Relaxed surfaces of Sc2OsSi (Fm-3m)

Miller indices refer to the conventional cell with roughly a = 6.4 Å. A slab's termination, or an adsorbate's site, needn't be the most stable one. Unless it was free, the lattice is the bulk crystal's, which may come from another functional.

A (110) slab (4 Os, 8 Sc and 4 Si atoms), relaxed in r2SCAN with the first 8 atoms held:
16
Lattice="4.5636 0 0 0 6.4539 0 0 0 21.7454" pbc="T T F"
Si 2.282 0 9.732
Sc 0 1.613 9.732
Os 2.282 3.227 9.732
Sc 0 4.84 9.732
Os 0 0 12.014
Sc 2.282 1.613 12.014
Si 0 3.227 12.014
Sc 2.282 4.84 12.014
Sc 2.282 1.546 7.375
Sc 2.282 4.908 7.375
Si 0 3.227 7.468
Os 0 0 7.708
Os 2.282 3.227 14.037
Si 2.282 0 14.277
Sc 0 1.681 14.37
Sc 0 4.773 14.37

A (110) slab (4 Os, 8 Sc and 4 Si atoms), relaxed in r2SCAN with the first 8 atoms held:
16
Lattice="4.5636 0 0 0 6.4539 0 0 0 21.7454" pbc="T T F"
Sc 2.282 1.546 6.125
Sc 2.282 4.908 6.125
Si 0 3.227 6.218
Os 0 0 6.458
Si 2.282 0 8.482
Sc 0 1.613 8.482
Os 2.282 3.227 8.482
Sc 0 4.84 8.482
Sc 2.282 1.637 10.715
Sc 2.282 4.817 10.715
Os 0 0 10.9
Si 0 3.227 10.948
Os 2.282 3.227 12.763
Si 2.282 0 12.914
Sc 0 1.695 13.207
Sc 0 4.759 13.207

A (110) slab with H added as an adsorbate (1 H, 8 Os, 16 Sc and 8 Si atoms), relaxed in r2SCAN with the first 16 atoms held:
33
Lattice="4.5636 6.4539 0 -4.5636 6.4539 0 0 0 21.7454" pbc="T T F"
Sc -2.282 4.908 6.125
Sc 2.282 4.908 6.125
Sc -2.282 7.999 6.125
Sc 2.282 7.999 6.125
Si 0 3.227 6.218
Si 0 9.681 6.218
Os 0 0 6.458
Os 0 6.454 6.458
Sc 0 1.613 8.482
Os -2.282 3.227 8.482
Os 2.282 3.227 8.482
Sc 0 4.84 8.482
Si -2.282 6.454 8.482
Si 2.282 6.454 8.482
Sc 0 8.067 8.482
Sc 0 11.294 8.482
Sc -2.282 4.742 10.701
Sc 2.282 4.919 10.731
Sc -2.282 7.988 10.731
Sc 2.282 8.166 10.701
Os 0 0 10.93
Os 0 6.454 10.93
Si 0.115 3.227 10.98
Si -0.115 9.681 10.98
Os -2.282 3.227 12.829
Os 2.282 3.227 12.767
Si -2.282 6.171 12.959
Si 2.282 6.737 12.959
Sc 0.107 1.682 13.24
Sc 0.107 4.772 13.24
Sc -0.107 8.135 13.24
Sc -0.107 11.226 13.24
H 2.282 3.227 14.455

A (110) slab with CO added as an adsorbate (1 C, 1 O, 8 Os, 16 Sc and 8 Si atoms), relaxed in r2SCAN with the first 16 atoms held:
34
Lattice="4.5636 6.4539 0 -4.5636 6.4539 0 0 0 21.7454" pbc="T T F"
Sc -2.282 4.908 6.125
Sc 2.282 4.908 6.125
Sc -2.282 7.999 6.125
Sc 2.282 7.999 6.125
Si 0 3.227 6.218
Si 0 9.681 6.218
Os 0 0 6.458
Os 0 6.454 6.458
Sc 0 1.613 8.482
Os -2.282 3.227 8.482
Os 2.282 3.227 8.482
Sc 0 4.84 8.482
Si -2.282 6.454 8.482
Si 2.282 6.454 8.482
Sc 0 8.067 8.482
Sc 0 11.294 8.482
Sc 2.329 4.776 10.649
Sc -2.29 8.119 10.64
Sc 2.341 8.067 10.732
Sc -2.267 4.867 10.753
Os -4.536 6.435 10.949
Os 0.053 6.47 10.977
Si 0.014 3.335 11.07
Si 0.029 9.619 11.072
Os -2.151 3.229 12.744
Si 2.415 6.169 12.895
Si -2.118 6.791 12.944
Os -2.128 9.672 12.95
Sc -0.074 1.639 13.21
Sc 0.302 8.118 13.34
Sc 0.272 11.232 13.28
Sc -0.159 4.815 13.458
C 1.649 3.59 14.566
O 0.885 4.083 15.371

A (110) slab with CO added as an adsorbate (1 C, 1 O, 8 Os, 16 Sc and 8 Si atoms), relaxed in r2SCAN with the first 16 atoms held:
34
Lattice="4.5636 6.4539 0 -4.5636 6.4539 0 0 0 21.7454" pbc="T T F"
Sc -2.282 4.908 6.125
Sc 2.282 4.908 6.125
Sc -2.282 7.999 6.125
Sc 2.282 7.999 6.125
Si 0 3.227 6.218
Si 0 9.681 6.218
Os 0 0 6.458
Os 0 6.454 6.458
Sc 0 1.613 8.482
Os -2.282 3.227 8.482
Os 2.282 3.227 8.482
Sc 0 4.84 8.482
Si -2.282 6.454 8.482
Si 2.282 6.454 8.482
Sc 0 8.067 8.482
Sc 0 11.294 8.482
Sc 2.221 4.796 10.65
Sc -2.343 8.111 10.651
Sc -2.356 4.847 10.751
Sc 2.208 8.06 10.75
Os -0.078 6.427 10.945
Os 4.485 6.48 10.946
Si -0.063 9.681 11.014
Si -0.053 3.227 11.059
Os 2.066 9.68 12.772
Si 2.029 6.157 12.935
Si -2.535 6.751 12.937
Os 2.069 3.226 12.969
Sc -0.366 1.673 13.305
Sc -0.366 4.782 13.304
Sc -0.027 8.11 13.253
Sc -0.027 11.252 13.253
C 2.259 3.221 14.823
O -2.18 9.669 15.988

A (110) slab with H added as an adsorbate (1 H, 8 Os, 16 Sc and 8 Si atoms), relaxed in r2SCAN with the first 16 atoms held:
33
Lattice="4.5636 6.4539 0 -4.5636 6.4539 0 0 0 21.7454" pbc="T T F"
Sc -2.282 4.908 6.125
Sc 2.282 4.908 6.125
Sc -2.282 7.999 6.125
Sc 2.282 7.999 6.125
Si 0 3.227 6.218
Si 0 9.681 6.218
Os 0 0 6.458
Os 0 6.454 6.458
Sc 0 1.613 8.482
Os -2.282 3.227 8.482
Os 2.282 3.227 8.482
Sc 0 4.84 8.482
Si -2.282 6.454 8.482
Si 2.282 6.454 8.482
Sc 0 8.067 8.482
Sc 0 11.294 8.482
Sc -2.327 4.772 10.692
Sc 2.216 4.862 10.739
Sc -2.344 8.047 10.737
Sc 2.234 8.134 10.692
Os 4.518 6.449 10.902
Os -0.048 6.458 10.892
Si -0.147 9.685 10.911
Si -0.064 3.223 11.02
Os -2.191 9.68 12.732
Os -2.107 3.225 12.853
Si -2.2 6.221 12.937
Si 2.382 6.691 12.94
Sc 0.156 1.693 13.247
Sc 0.15 4.769 13.24
Sc -0.072 8.135 13.179
Sc -0.072 11.223 13.186
H 1.207 9.678 14.069

A (110) slab (8 Os, 16 Sc and 8 Si atoms), relaxed in r2SCAN with the first 16 atoms held:
32
Lattice="4.5636 6.4539 0 -4.5636 6.4539 0 0 0 21.7454" pbc="T T F"
Sc -2.282 4.908 6.125
Sc 2.282 4.908 6.125
Sc -2.282 7.999 6.125
Sc 2.282 7.999 6.125
Si 0 3.227 6.218
Si 0 9.681 6.218
Os 0 0 6.458
Os 0 6.454 6.458
Sc 0 1.613 8.482
Os -2.282 3.227 8.482
Os 2.282 3.227 8.482
Sc 0 4.84 8.482
Si -2.282 6.454 8.482
Si 2.282 6.454 8.482
Sc 0 8.067 8.482
Sc 0 11.294 8.482
Sc 2.294 4.766 10.709
Sc -2.271 8.142 10.708
Sc -2.247 4.907 10.767
Os 0.009 6.506 10.815
Sc 2.317 8 10.768
Os 0.009 12.856 10.816
Si -0.093 3.227 10.873
Si 0.032 9.68 11.028
Os -1.917 3.227 12.755
Os -1.77 9.68 12.826
Sc 0.112 1.593 13.108
Sc 0.112 4.861 13.108
Si 2.733 6.005 13.061
Si -1.831 6.901 13.059
Sc 0.549 8.103 13.284
Sc 0.549 11.257 13.284
